Relaxed crystal structures

Zn2SnSe4 (I-4), relaxed in r2SCAN+rVV10:
{"group": "I-4", "cell": {"a": 5.586, "c": 11.247}, "sites": [["Sn", "2a", 0, 0, 0], ["Zn", "2b", 0, 0, 0.5], ["Zn", "2c", 0, 0.5, 0.25], ["Se", "8g", 0.2723, 0.2414, 0.1366]]}

Zn4GaSbSe8 (P-4), relaxed in r2SCAN+rVV10:
{"group": "P-4", "cell": {"a": 5.535, "c": 11.036}, "sites": [["Ga", "1a", 0, 0, 0], ["Sb", "1d", 0.5, 0.5, 0.5], ["Zn", "1b", 0, 0, 0.5], ["Zn", "1c", 0.5, 0.5, 0], ["Zn", "2g", 0, 0.5, 0.2288], ["Se", "4h", 0.2663, 0.2237, 0.1316], ["Se", "4h", 0.772, 0.739, 0.6406]]}

NaZnSbSe4 (I-4), relaxed in r2SCAN+rVV10:
{"group": "I-4", "cell": {"a": 6.453, "c": 9.469}, "sites": [["Sb", "2a", 0, 0, 0], ["Na", "2b", 0, 0, 0.5], ["Zn", "2c", 0, 0.5, 0.25], ["Se", "8g", 0.2215, 0.2242, 0.1529]]}

Zn6Ga5SbSe16 (P-4), relaxed in r2SCAN+rVV10:
{"group": "P-4", "cell": {"a": 7.74, "c": 11.173}, "sites": [["Sb", "1a", 0, 0, 0], ["Ga", "1c", 0.5, 0.5, 0], ["Zn", "2g", 0, 0.5, 0.0087], ["Ga", "1b", 0, 0, 0.5], ["Ga", "1d", 0.5, 0.5, 0.5], ["Ga", "2g", 0, 0.5, 0.4987], ["Zn", "4h", 0.2488, 0.2616, 0.2515], ["Se", "4h", 0.2563, 0.9825, 0.1387], ["Se", "4h", 0.7459, 0.4814, 0.1315], ["Se", "4h", 0.7498, 0.9828, 0.6307], ["Se", "4h", 0.2482, 0.4835, 0.6306]]}

PbZn6Ga8Se20 (I-4), relaxed in r2SCAN+rVV10:
{"group": "I-4", "cell": {"a": 12.409, "c": 10.964}, "sites": [["Pb", "2a", 0, 0, 0], ["Zn", "2b", 0, 0, 0.5], ["Zn", "2d", 0, 0.5, 0.75], ["Zn", "8g", 0.3077, 0.1024, 1.0018], ["Ga", "8g", 0.4004, 0.7989, -0.0017], ["Ga", "8g", 0.1028, 0.2039, 0.2559], ["Se", "8g", 0.1651, 0.0435, 0.1468], ["Se", "8g", 0.546, 0.8399, 0.1315], ["Se", "8g", 0.3515, 0.4434, 0.1347], ["Se", "8g", 0.7531, 0.2394, 0.129], ["Se", "8g", 0.9498, 0.6439, 0.1326]]}

PbZn6In8Se20 (I-4), relaxed in r2SCAN+rVV10:
{"group": "I-4", "cell": {"a": 12.73, "c": 11.475}, "sites": [["Pb", "2a", 0, 0, 0], ["Zn", "2b", 0, 0, 0.5], ["Zn", "2d", 0, 0.5, 0.75], ["Zn", "8g", 0.3072, 0.1027, 0.005], ["In", "8g", 0.4028, 0.8015, 0.0053], ["In", "8g", 0.0986, 0.2047, 0.2534], ["Se", "8g", 0.1647, 0.0382, 0.1375], ["Se", "8g", 0.5574, 0.8438, 0.1413], ["Se", "8g", 0.3597, 0.4369, 0.13], ["Se", "8g", 0.764, 0.2379, 0.1295], ["Se", "8g", 0.9617, 0.637, 0.1287]]}

PbZn6In8Se20 (I-4), relaxed in r2SCAN:
{"group": "I-4", "cell": {"a": 12.834, "c": 11.583}, "sites": [["Pb", "2a", 0, 0, 0], ["Zn", "2b", 0, 0, 0.5], ["Zn", "2d", 0, 0.5, 0.75], ["Zn", "8g", 0.3075, 0.103, 0.0047], ["In", "8g", 0.403, 0.8017, 0.0053], ["In", "8g", 0.0984, 0.2046, 0.2534], ["Se", "8g", 0.1638, 0.0405, 0.1358], ["Se", "8g", 0.5567, 0.8456, 0.1397], ["Se", "8g", 0.3589, 0.4388, 0.1285], ["Se", "8g", 0.7628, 0.24, 0.1282], ["Se", "8g", 0.9609, 0.6391, 0.1273]]}

PbHgZn5In8Se20 (I-4), relaxed in r2SCAN+rVV10:
{"group": "I-4", "cell": {"a": 12.742, "c": 11.582}, "sites": [["Pb", "2a", 0, 0, 0], ["Zn", "2b", 0, 0, 0.5], ["Hg", "2d", 0, 0.5, 0.75], ["Zn", "8g", 0.3049, 0.1045, -0.002], ["In", "8g", 0.4029, 0.8002, 0.0005], ["In", "8g", 0.1005, 0.2029, 0.2533], ["Se", "8g", 0.1658, 0.0391, 0.1334], ["Se", "8g", 0.5625, 0.8329, 0.1306], ["Se", "8g", 0.3618, 0.438, 0.1326], ["Se", "8g", 0.7601, 0.2346, 0.1319], ["Se", "8g", 0.9612, 0.6383, 0.1308]]}

PbZn5BeIn8Se20 (I-4), relaxed in r2SCAN+rVV10:
{"group": "I-4", "cell": {"a": 12.655, "c": 11.458}, "sites": [["Pb", "2a", 0, 0, 0], ["Be", "2b", 0, 0, 0.5], ["Zn", "2d", 0, 0.5, 0.75], ["Zn", "8g", 0.3082, 0.1011, 0.0038], ["In", "8g", 0.4014, 0.7984, 0.005], ["In", "8g", 0.0982, 0.2012, 0.2554], ["Se", "8g", 0.1659, 0.036, 0.1373], ["Se", "8g", 0.5569, 0.8436, 0.1403], ["Se", "8g", 0.3698, 0.4423, 0.1202], ["Se", "8g", 0.7659, 0.2373, 0.131], ["Se", "8g", 0.959, 0.6376, 0.131]]}

PbCdZn4BeIn8Se20 (I-4), relaxed in r2SCAN+rVV10:
{"group": "I-4", "cell": {"a": 12.677, "c": 11.553}, "sites": [["Pb", "2a", 0, 0, 0], ["Be", "2b", 0, 0, 0.5], ["Cd", "2d", 0, 0.5, 0.75], ["Zn", "8g", 0.306, 0.1027, 0.9971], ["In", "8g", 0.4013, 0.7971, 0.0001], ["In", "8g", 0.1002, 0.1993, 0.2557], ["Se", "8g", 0.1669, 0.0369, 0.1335], ["Se", "8g", 0.5612, 0.8344, 0.1299], ["Se", "8g", 0.3716, 0.4436, 0.1224], ["Se", "8g", 0.7621, 0.2341, 0.133], ["Se", "8g", 0.9584, 0.6393, 0.1334]]}

PbCdZn4BeIn8Se20 (P1), relaxed in r2SCAN+rVV10:
{"group": "P1", "cell": {"a": 12.664, "b": 12.674, "c": 10.659, "alpha": 53.52, "beta": 53.57, "gamma": 89.97}, "sites": [["Pb", "1a", 0.0019, 0.0003, 0.002], ["Be", "1a", 0.4952, 0.5001, 0.0031], ["Cd", "1a", 0.842, 0.9466, 0.5108], ["Zn", "1a", 0.305, 0.1007, 0.9943], ["Zn", "1a", 0.6986, 0.8991, 0.9992], ["Zn", "1a", 0.0979, 0.6948, 0.0033], ["Zn", "1a", 0.9017, 0.3073, 0.0003], ["In", "1a", 0.3989, 0.7933, -0.0009], ["In", "1a", 0.602, 0.2047, -0.001], ["In", "1a", 0.7955, 0.6064, -0.0013], ["In", "1a", 0.2003, 0.3981, 0.0006], ["In", "1a", 0.248, 0.751, 0.5008], ["In", "1a", 0.6476, 0.5473, 0.5079], ["In", "1a", 0.4559, 0.1558, 0.4912], ["In", "1a", 0.0537, 0.3521, 0.4895], ["Se", "1a", 0.0337, 0.9026, 0.2667], ["Se", "1a", 0.6999, 0.8303, 0.2716], ["Se", "1a", 0.173, 0.9706, 0.7284], ["Se", "1a", 0.0974, 0.3014, 0.7285], ["Se", "1a", 0.4266, 0.7053, 0.2653], ["Se", "1a", 0.3089, 0.0338, 0.2603], ["Se", "1a", 0.9668, 0.5758, 0.7338], ["Se", "1a", 0.2969, 0.6945, 0.7331], ["Se", "1a", 0.2466, 0.318, 0.2453], ["Se", "1a", 0.5066, 0.4342, 0.2443], ["Se", "1a", 0.5603, 0.7456, 0.7628], ["Se", "1a", 0.6759, 0.4923, 0.7601], ["Se", "1a", 0.6342, 0.1071, 0.2608], ["Se", "1a", 0.1017, 0.6292, 0.2678], ["Se", "1a", 0.3704, 0.3701, 0.7332], ["Se", "1a", 0.8963, 0.897, 0.7385], ["Se", "1a", 0.8251, 0.505, 0.2667], ["Se", "1a", 0.9103, 0.2356, 0.2594], ["Se", "1a", 0.7683, 0.1717, 0.7383], ["Se", "1a", 0.4969, 0.0894, 0.7348]]}

PbCd2Zn4In8Se20 (P1), relaxed in r2SCAN+rVV10:
{"group": "P1", "cell": {"a": 12.865, "b": 12.875, "c": 10.768, "alpha": 53.32, "beta": 53.35, "gamma": 90.03}, "sites": [["Pb", "1a", 0.9973, 0.9976, 0.0132], ["Cd", "1a", 0.5041, 0.5108, 0.9843], ["Zn", "1a", 0.846, 0.9551, 0.5027], ["Zn", "1a", 0.2916, 0.0932, 0.0139], ["Zn", "1a", 0.7057, 0.8992, 0.9873], ["Cd", "1a", 0.1044, 0.6986, -0.0032], ["Zn", "1a", 0.8941, 0.2989, 0.0111], ["In", "1a", 0.4113, 0.8026, 0.9881], ["In", "1a", 0.5984, 0.1974, 0.9998], ["In", "1a", 0.8023, 0.6094, 0.9876], ["In", "1a", 0.1876, 0.3907, 0.0094], ["In", "1a", 0.2515, 0.7469, 0.4968], ["In", "1a", 0.6445, 0.5397, 0.5037], ["In", "1a", 0.4573, 0.1573, 0.4949], ["In", "1a", 0.0469, 0.3484, 0.4997], ["Se", "1a", 0.0166, 0.9039, 0.2891], ["Se", "1a", 0.7034, 0.8239, 0.2647], ["Se", "1a", 0.1765, 0.9894, 0.7162], ["Se", "1a", 0.0892, 0.2955, 0.7384], ["Se", "1a", 0.433, 0.7059, 0.2593], ["Se", "1a", 0.3049, 0.025, 0.2713], ["Se", "1a", 0.9695, 0.5704, 0.7373], ["Se", "1a", 0.3098, 0.6898, 0.7167], ["Se", "1a", 0.2152, 0.2974, 0.2732], ["Se", "1a", 0.5079, 0.4313, 0.2717], ["Se", "1a", 0.5893, 0.7997, 0.6998], ["Se", "1a", 0.7063, 0.4919, 0.7156], ["Se", "1a", 0.6268, 0.1092, 0.2618], ["Se", "1a", 0.114, 0.6293, 0.2733], ["Se", "1a", 0.3626, 0.362, 0.7481], ["Se", "1a", 0.8931, 0.8969, 0.721], ["Se", "1a", 0.818, 0.496, 0.2683], ["Se", "1a", 0.9009, 0.2189, 0.2735], ["Se", "1a", 0.7674, 0.1666, 0.7409], ["Se", "1a", 0.4847, 0.0874, 0.7508]]}
